Relaxed crystal structures

HfTaNiP (P21/m), relaxed in r2SCAN:
{"group": "P2_1/m", "cell": {"a": 5.094, "b": 3.519, "c": 7.186, "beta": 110.32}, "sites": [["Hf", "2e", 0.2024, 0.25, 0.4195], ["Ta", "2e", 0.1965, 0.25, 0.9278], ["Ni", "2e", 0.638, 0.25, 0.7951], ["P", "2e", 0.6446, 0.25, 0.2794]]}

HfNi4Sn (F-43m), relaxed in r2SCAN:
{"group": "F-43m", "cell": {"a": 6.841}, "sites": [["Hf", "4a", 0, 0, 0], ["Sn", "4c", 0.25, 0.25, 0.25], ["Ni", "16e", 0.6253, 0.6253, 0.6253]]}

Hf2NiRh5 (P4/mmm), relaxed in r2SCAN:
{"group": "P4/mmm", "cell": {"a": 3.912, "c": 7.654}, "sites": [["Hf", "1a", 0, 0, 0], ["Hf", "1b", 0, 0, 0.5], ["Ni", "1c", 0.5, 0.5, 0], ["Rh", "1d", 0.5, 0.5, 0.5], ["Rh", "4i", 0, 0.5, 0.244]]}

HfNiRh6 (P4/mmm), relaxed in r2SCAN:
{"group": "P4/mmm", "cell": {"a": 3.833, "c": 7.681}, "sites": [["Ni", "1a", 0, 0, 0], ["Hf", "1b", 0, 0, 0.5], ["Rh", "1c", 0.5, 0.5, 0], ["Rh", "1d", 0.5, 0.5, 0.5], ["Rh", "4i", 0, 0.5, 0.2383]]}

HfNiIr6 (P4/mmm), relaxed in r2SCAN:
{"group": "P4/mmm", "cell": {"a": 3.866, "c": 7.739}, "sites": [["Ni", "1a", 0, 0, 0], ["Hf", "1b", 0, 0, 0.5], ["Ir", "1c", 0.5, 0.5, 0], ["Ir", "1d", 0.5, 0.5, 0.5], ["Ir", "4i", 0, 0.5, 0.2401]]}

Hf2NiIr5 (P4/mmm), relaxed in r2SCAN:
{"group": "P4/mmm", "cell": {"a": 3.93, "c": 7.732}, "sites": [["Hf", "1a", 0, 0, 0], ["Hf", "1b", 0, 0, 0.5], ["Ni", "1c", 0.5, 0.5, 0], ["Ir", "1d", 0.5, 0.5, 0.5], ["Ir", "4i", 0, 0.5, 0.2451]]}

Hf2NiRh4Pt (P4/mmm), relaxed in r2SCAN:
{"group": "P4/mmm", "cell": {"a": 3.945, "c": 7.611}, "sites": [["Hf", "1a", 0, 0, 0], ["Hf", "1b", 0, 0, 0.5], ["Ni", "1c", 0.5, 0.5, 0], ["Pt", "1d", 0.5, 0.5, 0.5], ["Rh", "4i", 0, 0.5, 0.2424]]}

Hf2NiIr4Pt (P4/mmm), relaxed in r2SCAN:
{"group": "P4/mmm", "cell": {"a": 3.956, "c": 7.681}, "sites": [["Hf", "1a", 0, 0, 0], ["Hf", "1b", 0, 0, 0.5], ["Ni", "1c", 0.5, 0.5, 0], ["Pt", "1d", 0.5, 0.5, 0.5], ["Ir", "4i", 0, 0.5, 0.2438]]}

ScHfNiRh5 (P4/mmm), relaxed in r2SCAN:
{"group": "P4/mmm", "cell": {"a": 3.92, "c": 7.564}, "sites": [["Sc", "1a", 0, 0, 0], ["Hf", "1b", 0, 0, 0.5], ["Ni", "1c", 0.5, 0.5, 0], ["Rh", "1d", 0.5, 0.5, 0.5], ["Rh", "4i", 0, 0.5, 0.2436]]}

ScHfNiIr5 (P4/mmm), relaxed in r2SCAN:
{"group": "P4/mmm", "cell": {"a": 3.924, "c": 7.686}, "sites": [["Sc", "1a", 0, 0, 0], ["Hf", "1b", 0, 0, 0.5], ["Ni", "1c", 0.5, 0.5, 0], ["Ir", "1d", 0.5, 0.5, 0.5], ["Ir", "4i", 0, 0.5, 0.2445]]}

HfTiNiRh5 (P4/mmm), relaxed in PBEsol:
{"group": "P4/mmm", "cell": {"a": 3.854, "c": 7.459}, "sites": [["Ti", "1a", 0, 0, 0], ["Hf", "1b", 0, 0, 0.5], ["Ni", "1c", 0.5, 0.5, 0], ["Rh", "1d", 0.5, 0.5, 0.5], ["Rh", "4i", 0, 0.5, 0.2343]]}

HfVNiRh5 (P4/mmm), relaxed in r2SCAN:
{"group": "P4/mmm", "cell": {"a": 3.852, "c": 7.444}, "sites": [["V", "1a", 0, 0, 0], ["Hf", "1b", 0, 0, 0.5], ["Ni", "1c", 0.5, 0.5, 0], ["Rh", "1d", 0.5, 0.5, 0.5], ["Rh", "4i", 0, 0.5, 0.228]]}

HfVNiRh5 (P4/mmm), relaxed in PBEsol:
{"group": "P4/mmm", "cell": {"a": 3.828, "c": 7.422}, "sites": [["V", "1a", 0, 0, 0], ["Hf", "1b", 0, 0, 0.5], ["Ni", "1c", 0.5, 0.5, 0], ["Rh", "1d", 0.5, 0.5, 0.5], ["Rh", "4i", 0, 0.5, 0.229]]}
